Relaxed structures: P21/m Nb2Se3(10-1) on P63/mmc Mg(10-10)

5 cells of Nb2Se3(10-1) on 10 of Mg(10-10), with [1-11] along [0001]; the film is strained by −0.3% and −4.1% in the plane and +1.7% along its normal. The learned potential PET-MAD placed the film on the substrate, for up to three pairs of terminations. DFT then relaxed up to 6 Å on each side of the interface, with the rest of the substrate held and the rest of the film rigid, and the same atoms of each slab alone.

The interface (100 Mg, 40 Nb and 60 Se atoms), relaxed in r2SCAN+rVV10:
200
Lattice="0 10.473 0 -15.7088 -5.2365 0 0 0 38.4" pbc="T T F"
Mg -12.571 -1.312 7.556
Mg -9.429 -1.312 7.556
Mg -6.287 -1.312 7.556
Mg -12.571 3.925 7.556
Mg -9.429 3.925 7.556
Mg -6.287 3.925 7.556
Mg -3.146 3.925 7.556
Mg -0.004 3.925 7.556
Mg -3.146 9.161 7.556
Mg -0.004 9.161 7.556
Mg -14.142 -3.93 8.32
Mg -14.142 1.307 8.32
Mg -11 1.307 8.32
Mg -7.858 1.307 8.32
Mg -4.717 1.307 8.32
Mg -1.575 1.307 8.32
Mg -11 6.543 8.32
Mg -7.858 6.543 8.32
Mg -4.717 6.543 8.32
Mg -1.575 6.543 8.32
Mg -14.141 -1.31 10.247
Mg -10.999 -1.31 10.247
Mg -7.857 -1.31 10.247
Mg -4.716 -1.31 10.247
Mg -14.141 3.926 10.247
Mg -10.999 3.926 10.247
Mg -7.857 3.926 10.247
Mg -4.716 3.926 10.247
Mg -1.574 3.927 10.247
Mg -1.574 9.163 10.247
Mg -12.569 -3.927 11.098
Mg -12.569 1.31 11.098
Mg -9.427 1.31 11.098
Mg -6.285 1.31 11.098
Mg -3.144 1.31 11.098
Mg -0.002 1.31 11.098
Mg -9.427 6.546 11.098
Mg -6.285 6.546 11.098
Mg -3.144 6.546 11.098
Mg -0.002 6.546 11.098
Mg -12.567 -1.309 12.953
Mg -9.425 -1.309 12.953
Mg -6.284 -1.309 12.953
Mg -12.567 3.927 12.953
Mg -9.425 3.927 12.953
Mg -6.284 3.927 12.953
Mg -3.142 3.927 12.953
Mg 0 3.927 12.953
Mg -3.142 9.164 12.953
Mg 0 9.164 12.953
Mg -14.138 -3.927 13.86
Mg -14.138 1.309 13.86
Mg -10.996 1.309 13.86
Mg -7.854 1.309 13.86
Mg -4.713 1.309 13.86
Mg -1.571 1.309 13.86
Mg -10.996 6.546 13.86
Mg -7.854 6.546 13.86
Mg -4.713 6.546 13.86
Mg -1.571 6.546 13.86
Mg -14.166 -1.309 15.708
Mg -11.024 -1.288 15.694
Mg -7.859 -1.303 15.691
Mg -4.699 -1.314 15.694
Mg -14.132 3.94 15.678
Mg -10.993 3.932 15.658
Mg -7.841 3.93 15.699
Mg -4.706 3.908 15.743
Mg -1.585 3.897 15.734
Mg -1.563 9.162 15.703
Mg -9.414 1.348 16.543
Mg -6.25 6.521 16.531
Mg -15.676 -3.927 16.65
Mg -12.581 1.315 16.553
Mg -6.294 1.301 16.599
Mg -3.142 1.285 16.613
Mg -9.474 6.543 16.556
Mg -0.017 6.545 16.645
Mg -12.583 -3.891 16.666
Mg -3.116 6.523 16.653
Mg -6.262 -1.332 18.422
Mg -9.447 -1.238 18.404
Mg -9.426 3.938 18.448
Mg -12.505 3.951 18.387
Mg -12.614 -1.297 18.521
Mg -6.317 3.83 18.549
Mg 0 3.899 18.535
Mg -15.654 3.956 18.453
Mg -3.13 9.163 18.483
Mg -3.139 3.855 18.62
Mg -7.792 6.568 19.022
Mg -14.118 1.289 19.244
Mg -11.031 1.319 19.154
Mg -4.711 6.415 19.219
Mg -7.975 1.199 19.321
Mg -4.774 1.251 19.324
Mg -1.567 1.363 19.262
Mg -10.861 6.741 19.339
Mg -1.595 6.576 19.405
Mg -14.077 -3.997 19.482
Se -15.13 4.38 21.239
Se -11.98 5.367 21.221
Se -2.558 8.608 21.227
Se -9.367 2.977 21.291
Se -6.266 4.084 21.341
Se -3.139 5.107 21.315
Se -8.827 6.516 21.346
Se -5.714 7.625 21.276
Se -15.664 0.876 21.433
Se -12.509 1.931 21.368
Se -11.298 -1.682 21.727
Se -8.134 -0.584 21.747
Se -14.481 -2.716 21.777
Se -5.027 0.417 21.837
Se -1.927 1.426 21.835
Nb -0.969 3.757 22.15
Nb -13.457 -0.422 22.153
Nb -10.311 0.633 22.156
Nb -7.157 1.756 22.197
Nb -4.083 2.772 22.155
Nb -11.364 3.689 23.046
Nb -5.109 5.829 23.038
Nb -1.97 6.861 23.044
Nb -14.503 2.669 23.057
Nb -8.241 4.731 23.056
Nb -13.717 5.495 23.149
Nb -10.638 6.531 23.172
Nb -7.417 7.638 23.203
Nb -4.289 8.657 23.182
Nb -1.18 9.668 23.155
Nb -14.754 -1.891 24.269
Nb -11.619 -0.871 24.256
Nb -8.47 0.183 24.273
Nb -5.312 1.267 24.31
Nb -2.179 2.315 24.285
Se -13.782 0.458 24.518
Se -10.649 1.49 24.528
Se -4.365 3.628 24.535
Se -1.22 4.664 24.513
Se -7.517 2.547 24.578
Se -13.131 3.759 24.877
Se -10.006 4.796 24.883
Se -6.863 5.846 24.88
Se -3.717 6.888 24.881
Se -0.57 7.933 24.872
Se -15.688 -4.323 24.953
Se -12.558 -3.284 24.965
Se -9.411 -2.236 24.964
Se -6.248 -1.166 24.986
Se -3.11 -0.124 24.975
Se -14.803 -1.734 27.268
Se -11.661 -0.687 27.268
Se -8.52 0.36 27.268
Se -5.378 1.408 27.268
Se -2.236 2.455 27.268
Se -14.208 1.709 27.419
Se -11.066 2.756 27.419
Se -7.924 3.804 27.419
Se -4.782 4.851 27.419
Se -1.641 5.898 27.419
Se -13.556 5 27.69
Se -10.414 6.047 27.69
Se -7.272 7.095 27.69
Se -4.131 8.142 27.69
Se -0.989 9.189 27.69
Nb -12.599 -3.11 27.963
Nb -9.457 -2.062 27.963
Nb -6.316 -1.015 27.963
Nb -3.174 0.032 27.963
Nb -0.032 1.079 27.963
Nb -13.617 -0.064 29.109
Nb -10.476 0.983 29.109
Nb -7.334 2.03 29.109
Nb -4.192 3.077 29.109
Nb -1.05 4.125 29.109
Nb -12.81 2.755 29.261
Nb -9.669 3.802 29.261
Nb -6.527 4.849 29.261
Nb -3.385 5.896 29.261
Nb -0.243 6.944 29.261
Nb -13.836 5.841 30.029
Nb -10.694 6.888 30.029
Nb -7.552 7.935 30.029
Nb -4.41 8.983 30.029
Nb -1.269 10.03 30.029
Se -12.861 -2.326 30.48
Se -9.719 -1.279 30.48
Se -6.578 -0.232 30.48
Se -3.436 0.816 30.48
Se -0.294 1.863 30.48
Se -14.815 3.537 30.897
Se -11.673 4.584 30.897
Se -8.531 5.631 30.897
Se -5.389 6.678 30.897
Se -2.248 7.726 30.897
Se -15.367 -0.043 31.002
Se -12.225 1.004 31.002
Se -9.084 2.051 31.002
Se -5.942 3.099 31.002
Se -2.8 4.146 31.002

The strained slab of P21/m Nb2Se3(10-1) alone (40 Nb and 60 Se atoms), relaxed in r2SCAN+rVV10:
100
Lattice="0 10.473 0 -15.7088 -5.2365 0 0 0 23.04" pbc="T T F"
Se -15.668 0.877 6.69
Se -12.526 1.924 6.692
Se -9.384 2.972 6.689
Se -6.243 4.02 6.692
Se -15.107 4.41 6.658
Se -3.1 5.067 6.691
Se -11.963 5.456 6.655
Se -8.823 6.504 6.654
Se -5.68 7.553 6.659
Se -2.538 8.597 6.651
Se -14.489 -2.672 7.177
Se -11.348 -1.623 7.178
Se -8.206 -0.578 7.176
Se -5.064 0.471 7.178
Se -1.923 1.518 7.178
Nb -13.52 -0.342 7.615
Nb -10.377 0.706 7.616
Nb -7.237 1.751 7.615
Nb -4.094 2.801 7.616
Nb -0.951 3.846 7.616
Nb -14.516 2.646 8.388
Nb -11.37 3.695 8.387
Nb -8.232 4.741 8.387
Nb -5.089 5.788 8.388
Nb -1.947 6.837 8.386
Nb -13.727 5.537 8.532
Nb -10.591 6.586 8.536
Nb -7.452 7.63 8.532
Nb -4.299 8.683 8.535
Nb -1.173 9.724 8.534
Nb -14.742 -1.902 9.69
Nb -11.6 -0.854 9.692
Nb -8.457 0.193 9.689
Nb -5.316 1.24 9.691
Nb -2.174 2.288 9.691
Se -13.785 0.469 9.985
Se -10.642 1.517 9.985
Se -7.501 2.564 9.984
Se -4.359 3.612 9.985
Se -1.217 4.659 9.984
Se -13.135 3.754 10.215
Se -9.993 4.802 10.218
Se -6.852 5.848 10.216
Se -3.71 6.896 10.217
Se -0.568 7.943 10.217
Se -15.686 -4.316 10.359
Se -12.544 -3.269 10.361
Se -9.403 -2.222 10.361
Se -6.26 -1.174 10.359
Se -3.119 -0.128 10.362
Se -14.797 -1.734 12.659
Se -11.655 -0.687 12.659
Se -8.514 0.36 12.659
Se -5.372 1.408 12.659
Se -2.23 2.455 12.659
Se -14.202 1.709 12.811
Se -11.06 2.757 12.811
Se -7.918 3.804 12.811
Se -4.777 4.851 12.811
Se -1.635 5.899 12.811
Se -13.55 5 13.081
Se -10.409 6.048 13.081
Se -7.267 7.095 13.081
Se -4.125 8.142 13.081
Se -0.983 9.189 13.081
Nb -12.594 -3.11 13.354
Nb -9.452 -2.062 13.354
Nb -6.31 -1.015 13.354
Nb -3.168 0.032 13.354
Nb -0.026 1.08 13.354
Nb -13.612 -0.064 14.5
Nb -10.47 0.983 14.5
Nb -7.328 2.03 14.5
Nb -4.186 3.078 14.5
Nb -1.045 4.125 14.5
Nb -12.805 2.755 14.653
Nb -9.663 3.802 14.653
Nb -6.521 4.849 14.653
Nb -3.379 5.897 14.653
Nb -0.238 6.944 14.653
Nb -13.83 5.841 15.421
Nb -10.688 6.888 15.421
Nb -7.546 7.936 15.421
Nb -4.405 8.983 15.421
Nb -1.263 10.03 15.421
Se -12.855 -2.326 15.872
Se -9.714 -1.279 15.872
Se -6.572 -0.231 15.872
Se -3.43 0.816 15.872
Se -0.288 1.863 15.872
Se -14.809 3.537 16.289
Se -11.667 4.584 16.289
Se -8.525 5.631 16.289
Se -5.384 6.679 16.289
Se -2.242 7.726 16.289
Se -15.361 -0.043 16.394
Se -12.22 1.004 16.394
Se -9.078 2.051 16.394
Se -5.936 3.099 16.394
Se -2.794 4.146 16.394
